Relaxed structures: Im-3m Mo(110) on I41/amd BaCu2O2(001)

9 cells of Mo(110) on 2 of BaCu2O2(001), with [1-1-1] along [110]; the film is strained by +4.4% and −1.6% in the plane and −1.1% along its normal. The learned potential PET-MAD placed the film on the substrate, for up to three pairs of terminations. DFT then relaxed up to 6 Å on each side of the interface, with the rest of the substrate held and the rest of the film rigid, and the same atoms of each slab alone.

The interface (Ba16Cu32Mo54O32), relaxed in r2SCAN+rVV10:
134
Lattice="5.6927 5.6927 0 -5.6927 5.6927 0 0 0 44.8" pbc="T T F"
Ba -2.847 5.625 6.832
Ba 2.846 5.625 6.832
Cu -0.014 1.822 6.898
O -0.036 5.711 6.868
O 5.657 5.711 6.868
Cu -0.014 7.514 6.898
O -2.853 2.892 7.248
O 2.84 2.892 7.248
Cu -1.497 2.895 8.447
Cu 1.48 2.893 8.441
Cu -1.497 8.588 8.447
Cu 1.48 8.586 8.441
Ba -0.005 0.007 9.472
O -0.005 2.953 9.509
Ba -0.005 5.7 9.472
O -0.005 8.646 9.509
O -2.85 5.698 9.55
O 2.843 5.698 9.55
Cu -2.848 4.246 10.696
Cu 2.845 4.246 10.696
Cu -2.848 7.136 10.708
Cu 2.845 7.136 10.708
O -2.846 2.846 11.908
O 2.846 2.846 11.908
Ba 0 2.846 12.012
Ba 0 8.539 12.012
O 0 0 12.116
O 0 5.693 12.116
Cu -4.269 5.693 13.265
Cu -1.423 5.693 13.265
Cu 1.423 5.693 13.265
Cu 4.269 5.693 13.265
O -2.846 5.693 14.415
O 2.846 5.693 14.415
Ba -2.846 2.846 14.519
Ba 2.846 2.846 14.519
O 0 2.846 14.622
O 0 8.539 14.622
Cu 0 1.423 15.772
Cu 0 4.269 15.772
Cu 0 7.116 15.772
Cu 0 9.962 15.772
O 0 0 16.922
O 0 5.693 16.922
Ba -2.846 5.693 17.025
Ba 2.846 5.693 17.025
O -2.846 2.846 17.129
O 2.846 2.846 17.129
Cu -1.423 2.846 18.279
Cu 1.423 2.846 18.279
Cu -1.423 8.539 18.279
Cu 1.423 8.539 18.279
O 0 2.846 19.429
O 0 8.539 19.429
Ba 0 0 19.532
Ba 0 5.693 19.532
O -2.846 5.693 19.636
O 2.846 5.693 19.636
Cu -2.868 4.253 20.733
Cu -2.859 7.128 20.748
Cu 2.841 4.274 20.778
Cu 2.833 7.108 20.769
O 2.819 2.841 21.901
O 2.826 8.541 21.882
Ba -0.048 2.875 22.002
O -0.317 5.73 22.145
O -5.442 5.8 22.133
Ba -0.024 8.504 22.12
Cu 4.358 5.574 23.01
Cu 1.269 5.654 23.029
Cu -4.198 5.585 23.464
Cu -1.452 5.62 23.613
O 2.805 5.43 23.919
Ba 3.041 8.094 24.405
Ba 2.53 2.878 24.469
O -2.898 5.346 24.743
O -0.253 3.516 24.824
O 0.461 8.7 24.783
Cu 0.198 6.773 25.173
Cu -0.145 10.569 25.171
Mo -0.423 3.818 26.657
Mo -3.123 5.192 26.864
Mo 0.727 8.883 26.942
Mo 0.118 0.751 27.186
Mo 3.855 4.63 27.245
Mo 1.407 5.701 27.208
Mo 1.981 2.598 27.318
Mo -1.22 6.994 27.278
Mo 3.261 7.732 27.27
Mo -2.757 3.604 29.233
Mo 0.448 10.514 29.236
Mo -0.231 2.322 29.349
Mo 1.619 4.206 29.314
Mo -0.888 5.455 29.271
Mo 3.577 6.108 29.301
Mo -3.405 6.721 29.329
Mo 1.04 7.365 29.282
Mo -1.458 8.641 29.283
Mo 0.079 0.724 31.495
Mo 1.997 2.623 31.5
Mo -0.561 3.886 31.489
Mo 3.886 4.516 31.479
Mo -3.086 5.152 31.48
Mo 1.339 5.789 31.488
Mo -1.173 7.05 31.481
Mo 3.239 7.691 31.497
Mo 0.73 8.949 31.473
Mo -0.234 2.308 33.683
Mo -2.764 3.573 33.683
Mo 1.664 4.206 33.683
Mo -0.866 5.471 33.683
Mo 3.561 6.104 33.683
Mo -3.397 6.736 33.683
Mo 1.031 7.369 33.683
Mo -1.499 8.633 33.683
Mo 0.399 10.531 33.683
Mo 0.084 0.723 35.887
Mo 1.982 2.621 35.887
Mo -0.548 3.886 35.887
Mo 3.88 4.518 35.887
Mo -3.078 5.151 35.887
Mo 1.349 5.783 35.887
Mo -1.181 7.048 35.887
Mo 3.247 7.681 35.887
Mo 0.717 8.946 35.887
Mo -0.234 2.307 37.975
Mo -2.764 3.572 37.975
Mo 1.664 4.204 37.975
Mo -0.866 5.469 37.975
Mo 3.562 6.102 37.975
Mo -3.396 6.734 37.975
Mo 1.032 7.367 37.975
Mo -1.499 8.632 37.975
Mo 0.399 10.529 37.975

The strained slab of Im-3m Mo(110) alone (Mo54), relaxed in r2SCAN+rVV10:
54
Lattice="5.6927 5.6927 0 -5.6927 5.6927 0 0 0 24" pbc="T T F"
Mo 0.039 0.718 6.606
Mo 1.937 2.616 6.606
Mo -0.593 3.881 6.606
Mo 3.835 4.513 6.606
Mo -3.123 5.146 6.606
Mo 1.304 5.779 6.606
Mo -1.226 7.043 6.606
Mo 3.202 7.676 6.606
Mo 0.672 8.941 6.606
Mo -0.277 2.3 8.681
Mo -2.807 3.565 8.681
Mo 1.621 4.198 8.681
Mo -0.91 5.463 8.681
Mo 3.518 6.095 8.681
Mo -3.44 6.728 8.681
Mo 0.988 7.36 8.681
Mo -1.542 8.625 8.681
Mo 0.356 10.523 8.681
Mo 0.04 0.719 10.891
Mo 1.937 2.617 10.891
Mo -0.593 3.882 10.891
Mo 3.835 4.514 10.891
Mo -3.123 5.147 10.891
Mo 1.305 5.779 10.891
Mo -1.226 7.044 10.891
Mo 3.202 7.677 10.891
Mo 0.672 8.942 10.891
Mo -0.277 2.301 13.092
Mo -2.807 3.566 13.092
Mo 1.62 4.199 13.092
Mo -0.91 5.464 13.092
Mo 3.518 6.096 13.092
Mo -3.44 6.729 13.092
Mo 0.988 7.361 13.092
Mo -1.542 8.626 13.092
Mo 0.355 10.524 13.092
Mo 0.041 0.716 15.296
Mo 1.939 2.613 15.296
Mo -0.591 3.878 15.296
Mo 3.836 4.511 15.296
Mo -3.122 5.143 15.296
Mo 1.306 5.776 15.296
Mo -1.224 7.041 15.296
Mo 3.204 7.673 15.296
Mo 0.674 8.938 15.296
Mo -0.277 2.299 17.384
Mo -2.807 3.564 17.384
Mo 1.621 4.197 17.384
Mo -0.909 5.462 17.384
Mo 3.518 6.094 17.384
Mo -3.439 6.727 17.384
Mo 0.988 7.359 17.384
Mo -1.542 8.624 17.384
Mo 0.356 10.522 17.384
